Relaxed structures: Fm-3m VN(100) on Pna21 BiInO3(110)

8 cells of VN(100) on 1 of BiInO3(110), with [010] along [1-10]; the film is strained by +1.5% and +0.0% in the plane and −0.2% along its normal. The learned potential PET-MAD placed the film on the substrate, for up to three pairs of terminations. DFT then relaxed up to 6 Å on each side of the interface, with the rest of the substrate held and the rest of the film rigid, and the same atoms of each slab alone.

The strained slab of Fm-3m VN(100) alone (48 N and 48 V atoms), relaxed in r2SCAN+rVV10:
96
Lattice="8.1991 0 0 0 8.3225 0 0 0 24" pbc="T T F"
N 4.917 1.783 6.72
N 6.883 3.951 6.725
N 0.825 5.943 6.735
N 2.775 8.115 6.738
N 0.741 1.875 6.926
N 2.856 3.866 6.922
N 4.842 6.027 6.935
N 6.956 8.036 6.933
V 2.934 1.811 7.046
V 0.675 3.932 7.047
V 6.91 1.954 7.077
V 4.886 3.772 7.078
V 7.023 5.968 7.066
V 2.838 6.123 7.067
V 0.761 7.924 7.066
V 4.783 8.092 7.067
V 4.848 1.888 8.85
N 2.813 1.757 8.925
V 6.951 3.848 8.852
N 0.787 3.978 8.927
N 2.776 5.92 8.946
N 6.87 5.939 8.94
V 0.706 6.081 8.852
V 2.898 7.971 8.85
N 0.824 8.135 8.943
N 4.931 8.123 8.942
N 6.918 1.794 8.967
V 0.796 1.933 9.043
V 2.802 3.803 9.044
N 4.88 3.941 8.966
V 4.786 6.101 9.056
V 7.012 7.961 9.062
N 4.776 1.745 10.928
N 7.024 3.994 10.928
N 0.843 5.937 10.942
N 2.757 8.126 10.941
N 0.675 1.759 11.01
V 2.7 1.955 10.982
V 0.903 3.782 10.983
N 2.925 3.98 11.01
N 4.961 5.891 11.012
V 2.947 6.106 11
V 7.042 6.128 10.983
V 4.755 7.93 10.984
V 0.656 7.957 10.995
N 6.839 8.167 11.015
V 6.745 2.006 11.056
V 5.056 3.732 11.055
V 0.774 1.828 12.979
N 2.824 1.828 12.979
V 4.873 1.828 12.979
N 6.923 1.828 12.979
N 0.774 3.909 12.979
V 2.824 3.909 12.979
N 4.873 3.909 12.979
V 6.923 3.909 12.979
V 0.774 5.989 12.979
N 2.824 5.989 12.979
V 4.873 5.989 12.979
N 6.923 5.989 12.979
N 0.774 8.07 12.979
V 2.824 8.07 12.979
N 4.873 8.07 12.979
V 6.923 8.07 12.979
N 0.781 1.829 15.007
N 4.88 1.829 15.007
N 2.831 3.909 15.007
N 6.93 3.909 15.007
N 0.781 5.99 15.007
N 4.88 5.99 15.007
N 2.831 8.071 15.007
N 6.93 8.071 15.007
V 2.829 1.828 15.106
V 6.929 1.828 15.106
V 0.779 3.909 15.106
V 4.879 3.909 15.106
V 2.829 5.989 15.106
V 6.929 5.989 15.106
V 0.779 8.07 15.106
V 4.879 8.07 15.106
V 0.774 1.828 16.907
V 4.873 1.828 16.907
V 2.824 3.908 16.907
V 6.923 3.908 16.907
V 0.774 5.989 16.907
V 4.873 5.989 16.907
V 2.824 8.069 16.907
V 6.923 8.069 16.907
N 2.828 1.83 17.146
N 6.928 1.83 17.146
N 0.778 3.911 17.146
N 4.878 3.911 17.146
N 2.828 5.991 17.146
N 6.928 5.991 17.146
N 0.778 8.072 17.146
N 4.878 8.072 17.146

The interface (20 Bi, 20 In, 48 N, 60 O and 48 V atoms), relaxed in r2SCAN+rVV10:
196
Lattice="8.1991 0 0 0 8.3225 0 0 0 46.08" pbc="T T F"
O 2.916 5.25 6.745
O 7.998 5.926 6.676
Bi 0.975 4.319 6.972
Bi 4.972 4.267 6.987
O 6.957 3.767 8.062
O 5.208 6.026 8.057
O 5.197 1.103 8.433
O 2.432 8.136 8.524
In 7.249 6.088 8.629
In 3.117 6.223 8.603
In 3.215 1.72 8.777
In 7.141 1.853 8.801
O 3.892 3.711 8.779
O 1.152 5.233 8.99
O 7.469 8.073 9.349
O 1.049 1.975 9.354
Bi 1.214 0.002 10.455
Bi 5.324 8.304 10.494
O 6.738 5.413 10.675
O 3.674 6.054 10.689
O 3.415 1.198 10.846
O 6.377 1.946 10.804
Bi 4.835 4.208 10.919
Bi 0.738 4.132 11.017
O 2.688 3.87 12.123
O 0.906 6.073 12.058
O 0.854 1.204 12.393
O 6.38 8.034 12.522
In 2.922 1.855 12.799
In 7.024 1.855 12.802
In 2.926 6.017 12.801
In 7.023 6.017 12.798
O 7.666 3.872 13.078
O 4.994 5.366 13.207
O 4.948 1.941 13.521
O 3.162 8.034 13.459
Bi 1.009 8.309 14.611
Bi 5.099 8.309 14.601
O 2.078 1.941 14.828
O 2.394 5.366 14.801
O 7.304 1.204 14.891
O 7.619 6.102 14.864
Bi 0.489 4.148 15.081
Bi 4.598 4.148 15.092
O 6.535 3.872 16.233
O 4.749 6.102 16.172
O 4.703 1.204 16.485
O 2.031 8.034 16.614
In 2.675 1.855 16.894
In 6.772 1.855 16.891
In 2.673 6.017 16.89
In 6.776 6.017 16.893
O 3.317 3.872 17.17
O 0.645 5.366 17.299
O 0.599 1.941 17.613
O 7.012 8.034 17.551
Bi 0.75 8.309 18.693
Bi 4.859 8.309 18.703
O 5.928 1.941 18.92
O 6.244 5.366 18.893
O 2.954 1.204 18.983
O 3.27 6.102 18.956
Bi 0.249 4.148 19.183
Bi 4.339 4.148 19.173
O 2.186 3.872 20.325
O 0.4 6.102 20.264
O 0.354 1.204 20.577
O 5.881 8.034 20.706
In 2.422 1.855 20.983
In 6.525 1.855 20.986
In 2.426 6.017 20.985
In 6.523 6.017 20.982
O 7.167 3.872 21.262
O 4.495 5.366 21.391
O 4.441 1.935 21.657
O 2.626 8.047 21.708
Bi 0.513 0.093 22.821
Bi 4.594 0.099 22.833
O 1.839 5.315 22.914
O 1.583 1.981 23.023
O 7.181 6.041 22.989
O 6.79 1.325 23.065
Bi 0.004 4.056 23.172
Bi 4.093 4.079 23.416
O 4.237 6.07 24.452
O 4.204 1.537 24.562
O 6.066 3.91 24.562
In 6.339 5.976 24.929
O 1.664 8.034 24.88
In 2.11 5.93 24.955
In 6.259 1.896 25.18
In 2.158 1.97 25.219
O 2.706 3.952 25.234
O 6.472 7.961 25.476
O 0.091 1.77 25.674
O 0.14 5.91 25.732
Bi 0.155 8.093 26.543
Bi 4.228 0.023 26.917
O 2.383 1.183 27.253
O 5.79 1.471 27.266
N 4.188 5.411 29.049
N 0.052 1.315 29.115
N 2.153 3.407 29.097
V 2.001 1.485 29.198
V 6.306 1.548 29.193
N 6.241 3.426 29.182
N 0.094 5.421 29.183
N 6.243 7.448 29.234
N 2.104 7.417 29.293
N 4.178 1.335 29.375
V 0.141 3.381 29.386
V 4.151 3.468 29.397
V 2.197 5.385 29.401
V 6.164 5.381 29.409
V 0.016 7.337 29.425
V 4.251 7.324 29.445
N 6.243 1.227 31.217
N 2.125 1.254 31.21
V 0.07 1.371 31.227
V 2.102 3.279 31.225
V 4.17 5.495 31.243
V 4.245 1.361 31.295
V 6.18 3.256 31.288
N 0.056 3.415 31.268
N 4.149 3.418 31.282
N 2.118 5.401 31.278
N 6.214 5.383 31.285
V 0.052 5.53 31.293
V 2.178 7.447 31.347
V 6.244 7.439 31.326
N 0.09 7.582 31.306
N 4.191 7.575 31.353
N 4.084 1.223 33.322
N 8.195 1.218 33.287
V 1.999 1.43 33.308
V 6.087 1.425 33.312
V 4.31 3.248 33.349
N 6.316 3.45 33.304
N 2.211 3.451 33.278
N 0.167 5.381 33.303
N 4.261 5.394 33.281
V 2.264 5.607 33.339
V 6.363 5.609 33.332
N 2.016 7.635 33.332
N 6.13 7.634 33.332
V 0.214 3.234 33.353
V 4.006 7.391 33.356
V 8.126 7.396 33.363
V 0.072 1.299 35.311
N 2.122 1.299 35.311
V 4.171 1.299 35.311
N 6.221 1.299 35.311
N 0.072 3.38 35.311
V 2.122 3.38 35.311
N 4.171 3.38 35.311
V 6.221 3.38 35.311
V 0.072 5.461 35.311
N 2.122 5.461 35.311
V 4.171 5.461 35.311
N 6.221 5.461 35.311
N 0.072 7.541 35.311
V 2.122 7.541 35.311
N 4.171 7.541 35.311
V 6.221 7.541 35.311
N 0.079 1.3 37.339
N 4.179 1.3 37.339
N 2.129 3.381 37.339
N 6.228 3.381 37.339
N 0.079 5.461 37.339
N 4.179 5.461 37.339
N 2.129 7.542 37.339
N 6.228 7.542 37.339
V 2.127 1.299 37.438
V 6.227 1.299 37.438
V 0.077 3.38 37.438
V 4.177 3.38 37.438
V 2.127 5.46 37.438
V 6.227 5.46 37.438
V 0.077 7.541 37.438
V 4.177 7.541 37.438
V 0.072 1.299 39.239
V 4.172 1.299 39.239
V 2.122 3.379 39.239
V 6.221 3.379 39.239
V 0.072 5.46 39.239
V 4.172 5.46 39.239
V 2.122 7.54 39.239
V 6.221 7.54 39.239
N 2.126 1.301 39.478
N 6.226 1.301 39.478
N 0.076 3.382 39.478
N 4.176 3.382 39.478
N 2.126 5.462 39.478
N 6.226 5.462 39.478
N 0.076 7.543 39.478
N 4.176 7.543 39.478

The interface (20 Bi, 20 In, 48 N, 60 O and 48 V atoms), relaxed in r2SCAN+rVV10:
196
Lattice="8.1991 0 0 0 8.3225 0 0 0 48" pbc="T T F"
Bi 1.804 0.416 7.404
O 8.114 0.907 7.906
O 2.711 2.173 7.877
Bi 5.139 3.819 8.35
O 5.202 5.979 9.114
O 7.079 3.942 9.188
O 5.282 1.857 9.365
O 2.564 8.061 9.376
In 7.414 1.817 9.623
In 3.12 1.898 9.892
In 7.22 5.972 9.884
In 3.18 6.12 9.925
O 3.714 3.993 10.054
O 1.121 5.635 10.338
O 7.459 8 10.549
O 1.075 1.941 10.662
Bi 5.439 0.095 11.657
Bi 1.204 8.309 11.655
O 3.477 1.27 11.924
O 6.498 1.951 11.892
O 6.731 5.35 11.885
O 3.807 6.123 11.95
Bi 0.74 4.209 12.076
Bi 4.824 4.16 12.153
O 0.893 6.141 13.247
O 2.684 3.883 13.265
O 0.854 1.204 13.524
O 6.38 8.034 13.653
In 2.922 1.855 13.93
In 7.024 1.855 13.933
In 2.926 6.017 13.932
In 7.023 6.017 13.929
O 7.666 3.872 14.209
O 4.994 5.366 14.338
O 3.162 8.034 14.59
O 4.948 1.941 14.652
Bi 1.009 8.309 15.742
Bi 5.099 8.309 15.732
O 2.394 5.366 15.932
O 7.304 1.204 16.023
O 2.078 1.941 15.959
O 7.619 6.102 15.996
Bi 0.489 4.148 16.212
Bi 4.598 4.148 16.223
O 4.749 6.102 17.303
O 6.535 3.872 17.364
O 4.703 1.204 17.616
O 2.031 8.034 17.745
In 2.675 1.855 18.025
In 6.772 1.855 18.022
In 2.673 6.017 18.021
In 6.776 6.017 18.024
O 3.317 3.872 18.301
O 0.645 5.366 18.43
O 0.599 1.941 18.744
O 7.012 8.034 18.682
Bi 0.75 8.309 19.824
Bi 4.859 8.309 19.834
O 6.244 5.366 20.024
O 2.954 1.204 20.114
O 5.928 1.941 20.051
O 3.27 6.102 20.088
Bi 0.249 4.148 20.315
Bi 4.339 4.148 20.304
O 0.4 6.102 21.395
O 2.186 3.872 21.456
O 0.354 1.204 21.708
O 5.881 8.034 21.837
In 2.422 1.855 22.114
In 6.525 1.855 22.117
In 2.426 6.017 22.116
In 6.523 6.017 22.113
O 7.167 3.872 22.393
O 4.495 5.366 22.522
O 4.448 1.927 22.796
O 2.633 8.046 22.784
Bi 0.545 8.307 23.885
Bi 4.6 0.053 23.954
O 1.531 1.926 24.091
O 1.866 5.431 24.105
O 6.808 1.184 24.152
O 7.03 6.082 24.166
Bi 8.177 4.247 24.373
Bi 4.135 4.13 24.46
O 4.25 6.056 25.565
O 4.255 1.504 25.667
O 6.084 3.878 25.676
O 1.737 8.095 26.041
In 6.335 1.823 26.14
In 2.179 1.87 26.116
O 2.676 3.846 26.323
In 2.2 5.964 26.276
In 6.249 6.035 26.31
O 0.136 6.03 26.611
O 6.458 8.121 26.807
O 0.149 1.783 26.927
Bi 0.174 8.014 27.678
Bi 4.219 4.405 28.215
O 6.166 5.565 28.442
O 2.529 5.713 28.433
N 4.299 1.287 30.227
N 0.216 5.497 30.259
V 6.517 5.693 30.252
N 0.197 1.355 30.41
N 2.233 3.335 30.437
N 6.35 3.371 30.392
V 2.117 5.737 30.373
N 2.233 7.645 30.427
N 6.356 7.632 30.352
N 4.303 5.578 30.504
V 2.335 1.339 30.618
V 6.268 1.331 30.594
V 4.332 3.202 30.624
V 0.143 3.312 30.558
V 0.173 7.517 30.621
V 4.352 7.669 30.597
V 4.28 1.397 32.425
N 0.21 3.508 32.443
N 2.268 5.479 32.377
N 6.383 5.462 32.359
V 0.235 5.607 32.371
N 2.224 1.309 32.489
N 6.326 1.304 32.466
V 0.153 1.465 32.502
V 2.289 3.354 32.506
V 6.352 3.381 32.463
N 4.307 3.485 32.533
V 4.393 5.604 32.474
V 2.155 7.492 32.538
V 6.27 7.467 32.459
N 4.24 7.646 32.476
N 0.135 7.664 32.503
N 0.132 5.466 34.45
V 2.146 5.664 34.437
N 0.279 1.302 34.502
N 4.372 1.305 34.459
V 2.388 1.546 34.509
V 6.47 1.523 34.498
V 0.053 3.327 34.536
N 6.249 3.539 34.498
N 2.132 3.561 34.5
N 4.215 5.458 34.49
V 6.229 5.636 34.47
V 0.316 7.481 34.531
V 4.406 7.483 34.523
N 2.319 7.702 34.513
N 6.41 7.673 34.486
V 4.116 3.303 34.552
V 0.19 1.377 36.491
N 2.24 1.377 36.491
V 4.289 1.377 36.491
N 6.339 1.377 36.491
N 0.19 3.458 36.491
V 2.24 3.458 36.491
N 4.289 3.458 36.491
V 6.339 3.458 36.491
V 0.19 5.538 36.491
N 2.24 5.538 36.491
V 4.289 5.538 36.491
N 6.339 5.538 36.491
N 0.19 7.619 36.491
V 2.24 7.619 36.491
N 4.289 7.619 36.491
V 6.339 7.619 36.491
N 0.197 1.377 38.519
N 4.296 1.377 38.519
N 2.247 3.458 38.519
N 6.346 3.458 38.519
N 0.197 5.539 38.519
N 4.296 5.539 38.519
N 2.247 7.619 38.519
N 6.346 7.619 38.519
V 2.245 1.377 38.618
V 6.345 1.377 38.618
V 0.195 3.457 38.618
V 4.295 3.457 38.618
V 2.245 5.538 38.618
V 6.345 5.538 38.618
V 0.195 7.618 38.618
V 4.295 7.618 38.618
V 0.19 1.376 40.419
V 4.29 1.376 40.419
V 2.24 3.457 40.419
V 6.339 3.457 40.419
V 0.19 5.537 40.419
V 4.29 5.537 40.419
V 2.24 7.618 40.419
V 6.339 7.618 40.419
N 2.244 1.379 40.658
N 6.344 1.379 40.658
N 0.194 3.459 40.658
N 4.294 3.459 40.658
N 2.244 5.54 40.658
N 6.344 5.54 40.658
N 0.194 7.62 40.658
N 4.294 7.62 40.658
